Relaxed crystal structures

Co6Al19 (C2/m), relaxed in MS2:
{"group": "C2/m", "cell": {"a": 15.022, "b": 8.065, "c": 12.344, "beta": 108.4}, "sites": [["Co", "4i", 0.0804, 0, 0.3795], ["Co", "4i", 0.0906, 0, 0.9843], ["Co", "4i", 0.391, 0, 0.6314], ["Co", "4i", 0.4005, 0, 0.9838], ["Co", "8j", 0.1745, 0.2238, 0.7198], ["Al", "4g", 0, 0.2494, 0], ["Al", "4i", 0.067, 0, 0.1737], ["Al", "4i", 0.0781, 0, 0.5793], ["Al", "4i", 0.0896, 0, 0.785], ["Al", "4i", 0.2334, 0, 0.5184], ["Al", "4i", 0.2433, 0, 0.9752], ["Al", "4i", 0.2874, 0, 0.7621], ["Al", "4i", 0.3198, 0, 0.272], ["Al", "4i", 0.4726, 0, 0.8311], ["Al", "8j", 0.0075, 0.2802, 0.6687], ["Al", "8j", 0.1292, 0.2856, 0.89], ["Al", "8j", 0.1273, 0.3063, 0.5238], ["Al", "8j", 0.1783, 0.2231, 0.3359], ["Al", "8j", 0.1851, 0.2225, 0.114]]}
